Relaxed structures: amorphous Ta39La33Hf28 oxide

A learned potential made each cell by melting and quenching, and DFT then relaxed it at 0 K.

A cell of the glass, with its volume free (Hf9La11O67Ta13), relaxed in r2SCAN+rVV10:
100
Lattice="11.2193 0 0 0 11.2193 0 0 0 11.2193" pbc="T T T"
Ta 0.439 1.548 0.031
Hf 10.039 6.743 0.157
O 10.746 8.646 0.162
O 2.516 1.529 0.303
O 10.658 11.183 0.42
O 9.938 4.756 0.504
O 5.825 6.801 0.644
O 2.757 7.345 0.881
O 3.195 4.235 1.105
O 7.141 4.303 1.12
O 4.318 10.53 1.183
O 6.787 9.806 1.335
O 8.712 7.651 1.657
O 7.566 1.235 1.818
O 0.558 2.028 1.899
Ta 5.912 0.327 2.003
O 0.022 6.965 1.985
Hf 6.826 7.843 2.042
O 4.715 1.878 2.1
Hf 2.394 5.819 2.061
La 9.049 3.261 2.206
Hf 2.655 2.183 2.308
Hf 10.401 8.805 2.314
La 2.624 9.413 2.288
O 0.564 10.088 2.664
La 5.394 4.175 2.763
O 0.758 4.76 2.781
O 4.012 6.122 3.176
O 2.445 0.61 3.384
O 6.743 6.225 3.418
O 9.187 9.982 3.455
O 9.441 5.413 3.6
O 2.848 3.591 3.7
O 5.689 10.916 3.72
O 1.816 7.08 3.793
O 7.376 3.696 3.945
Ta 11.21 6.006 3.907
O 4.154 8.645 3.922
O 6.94 8.683 3.937
La 0.256 0.522 4.246
O 10.083 2.598 4.318
O 10.614 7.997 4.346
Ta 7.789 5.329 4.762
Ta 3.453 7.003 4.921
O 4.871 2.907 5.036
Ta 8.676 8.918 4.979
Ta 5.533 9.415 5.144
O 3.769 5.256 5.537
O 8.544 7.133 5.532
O 7.254 1.226 5.64
O 1.169 2.494 5.574
Ta 2.911 3.318 5.634
O 0.441 5.117 5.574
O 1.465 10.235 5.708
Ta 10.544 3.256 6.02
O 4.672 10.846 6.029
O 9.069 4.482 6.138
O 4.805 7.859 6.126
Ta 5.555 1.509 6.185
O 7.248 9.599 6.183
O 9.896 9.77 6.223
O 6.772 5.539 6.363
O 2.051 7.244 6.374
Hf 0.46 8.672 6.435
O 3.442 1.801 6.66
O 10.15 1.687 6.919
O 2.474 4.189 7.358
O 10.8 7.073 7.366
La 8.465 0.215 7.469
La 2.688 11.072 7.532
O 5.818 2.907 7.574
La 4.977 5.131 7.589
Hf 1.109 5.752 7.795
La 8.689 6.267 7.847
O 5.99 0.52 7.95
O 10.929 4.158 8.017
O 1.047 9.298 8.264
O 2.681 6.046 9.123
O 5.796 6.422 9.22
Ta 5.969 1.884 9.324
O 9.552 10.27 9.297
O 3.898 1.491 9.374
O 8.413 4.385 9.389
O 4.016 9.98 9.353
O 7.796 1.52 9.479
O 0.985 0.622 9.57
O 11.018 5.913 9.749
Ta 10.221 4.02 9.921
O 5.553 3.752 9.982
Hf 0.207 9.973 9.987
La 3.052 3.655 10.07
La 4.003 7.685 10.214
O 8.347 6.78 10.323
O 0.83 3.317 10.383
Ta 3.668 0.014 10.728
Hf 6.862 5.375 10.688
O 5.698 0.705 10.943
O 9.854 2.306 10.901
O 2.132 10.051 11.129
La 8.363 11.172 11.129

A cell of the glass, with its volume free (Hf9La11O67Ta13), relaxed in r2SCAN+rVV10:
100
Lattice="11.4341 0 0 0 11.4341 0 0 0 11.4341" pbc="T T T"
O 5.566 5.452 0.253
La 3.319 5.6 0.325
Hf 7.5 6.16 0.268
O 3.546 7.884 0.401
O 3.819 10.495 0.638
Ta 2.369 9.386 0.667
O 8.095 4.296 0.786
Hf 11.145 6.017 0.943
O 6.95 10.68 1.007
O 5.369 2.235 1.085
O 0.839 7.685 1.346
O 0.824 10.596 1.278
Ta 6.906 1.068 1.412
O 11.013 3.906 1.391
La 5.482 8.85 1.488
O 2.54 2.912 1.727
O 7.337 7.271 1.955
O 8.554 1.612 2.063
O 1.431 5.439 2.22
O 9.865 6.293 2.595
Hf 4.173 2.192 2.7
Ta 1.03 3.449 2.707
O 2.6 9.149 2.678
La 9.097 3.673 3.004
O 3.679 6.753 2.954
O 5.847 0.826 3.132
Ta 1.794 7.399 3.065
O 0.429 1.808 3.493
O 4.847 3.836 3.471
Ta 8.343 6.935 3.591
La 1.069 10.779 3.658
O 3.4 0.562 3.789
O 7.753 5.265 4.027
O 0.602 8.38 4.162
O 2.26 3.536 4.265
O 11.163 4.187 4.26
O 7.039 8.266 4.341
Hf 3.591 5.167 4.376
O 4.846 9.601 4.419
O 1.862 6.216 4.669
Ta 5.011 0.095 4.833
O 5.399 6.122 4.826
O 8.117 2.515 4.921
O 9.383 7.495 5.095
O 9.767 10.943 5.132
Ta 5.351 7.91 5.294
O 6.963 11.282 5.438
O 5.039 1.901 5.587
Hf 0.654 2.859 5.619
Ta 8.582 0.855 5.688
La 6.447 4.049 5.736
La 11.315 6.4 5.732
O 1.074 10.833 6.14
O 10.566 1.722 6.217
O 4.018 4.438 6.193
O 3.654 7.607 6.321
O 2.138 1.703 6.458
La 8.328 9.129 6.485
O 4.062 11.082 6.498
O 8.331 5.035 6.731
O 0.673 4.4 6.886
O 6.289 7.854 6.874
Hf 3.914 2.719 7.156
Hf 10.844 11.295 7.245
Ta 2.442 11.286 7.436
O 8.774 0.366 7.502
O 10.374 9.439 7.644
O 1.111 6.979 7.819
O 5.616 3.147 8.055
Ta 3.016 7.672 8.068
O 2.527 9.501 8.114
O 2.51 3.616 8.371
O 8.623 7.377 8.369
Ta 8.707 5.372 8.469
O 10.591 5.51 8.589
O 7.185 9.657 8.557
O 0.783 0.162 8.684
O 3.291 1.157 8.739
Ta 1.176 5.034 8.758
Hf 6.582 7.843 9.048
O 4.594 7.883 9.021
O 2.877 5.973 9.155
O 8.456 3.67 9.281
La 10.811 7.922 9.485
O 7.074 5.815 9.582
O 0.594 3.41 9.814
Ta 2.255 2.333 9.945
La 8.142 10.776 10.236
O 10.049 0.77 10.332
La 6.081 3.452 10.327
O 1.381 9.381 10.434
O 0.794 5.853 10.638
O 10.093 9.656 10.736
O 3.556 3.34 10.758
Hf 0.181 11.033 10.797
La 9.755 2.867 10.934
O 7.391 1.535 11.016
O 6.813 8.164 10.994
O 1.388 1.238 11.16
O 9.554 6.454 11.179

A cell of the glass, with its volume free (Hf9La11O67Ta13), relaxed in r2SCAN+rVV10:
100
Lattice="11.1958 0 0 0 11.1958 0 0 0 11.1958" pbc="T T T"
Ta 8.851 1.409 0.099
O 10.264 5.391 0.213
O 3.168 5.908 0.248
La 7.386 8.38 0.349
Ta 11.151 7.172 0.37
O 10.367 0.016 0.546
O 7.604 3.26 0.715
O 9.963 8.486 0.813
Hf 0.891 1.171 0.926
O 10.155 2.617 0.933
O 7.697 6.06 0.86
O 1.57 8.19 0.905
O 1.681 3.055 1.011
Ta 5.918 0.657 1.154
Ta 8.747 4.664 1.24
La 3.979 3.703 1.3
O 2.074 10.893 1.349
O 7.851 0.436 1.413
O 5.598 10.02 1.449
O 4.22 7.941 1.764
O 0.665 6.225 1.977
Ta 2.621 6.81 2.024
O 5.244 1.747 2.5
O 2.841 5.129 2.741
O 7.209 8.098 2.697
La 0.588 9.651 2.929
La 0.698 3.994 3.022
O 9.025 4.606 3.063
Ta 5.553 8.665 3.1
O 0.614 1.127 3.184
O 5.132 4.281 3.32
O 2.298 7.727 3.702
O 2.742 2.61 3.782
O 9.832 10.338 4.041
O 8.414 1.843 4.181
O 5.707 10.178 4.191
O 2.484 10.48 4.278
Hf 10.198 1.013 4.548
Ta 4.724 2.895 4.456
O 4.941 7.613 4.511
O 11.116 8.078 4.536
Ta 2.21 1.049 4.846
O 10.593 3.083 4.751
Hf 8.452 3.795 4.922
O 1.322 5.294 5.044
O 6.438 2.825 5.222
O 4.189 1.069 5.285
Ta 1.327 7.111 5.348
La 6.887 0.501 5.56
O 0.584 0.449 5.777
O 9.713 5.365 5.809
O 7.281 5.207 5.924
La 4.065 9.514 5.946
O 4.039 3.841 6.003
La 5.165 5.963 6.14
La 9.82 9.141 6.219
O 9.247 0.57 6.409
O 2.799 7.529 6.522
O 2.126 2.065 6.641
La 0.261 3.981 6.721
O 7.667 9.749 6.768
O 8.839 3.238 6.928
O 0.334 7.494 7.008
O 2.277 10.066 7.326
Ta 8.648 5.606 7.43
O 5.521 7.914 7.415
O 5.453 10.544 7.496
O 8.266 7.426 7.612
Hf 3.504 3.111 7.848
O 7.141 1.277 8.001
Ta 9.033 1.645 7.966
O 10.972 1.967 8.072
O 10.937 10.108 8.11
Hf 1.381 0.531 8.197
Ta 6.801 8.975 8.226
O 4.253 5.247 8.331
Hf 1.606 8.455 8.317
O 10.192 5.076 8.447
O 3.394 1.084 8.567
O 1.926 3.953 8.636
O 7.307 4.924 8.647
O 5.237 2.75 8.866
Hf 5.4 0.653 9.053
O 3.143 7.716 9.441
O 9.225 0.411 9.627
O 8.554 9.033 9.608
O 8.845 2.827 9.747
O 0.146 7.744 9.79
O 1.465 9.985 9.797
O 6.059 9.966 9.812
Hf 6.763 3.536 9.88
Ta 4.385 6.233 9.906
La 0.169 3.625 10.043
Hf 10.349 9.874 10.007
O 1.034 1.34 10.138
O 5.871 7.336 10.059
O 6.799 1.403 10.62
O 5.344 4.653 10.802
O 4.486 0.734 11.075
La 3.393 9.672 11.138
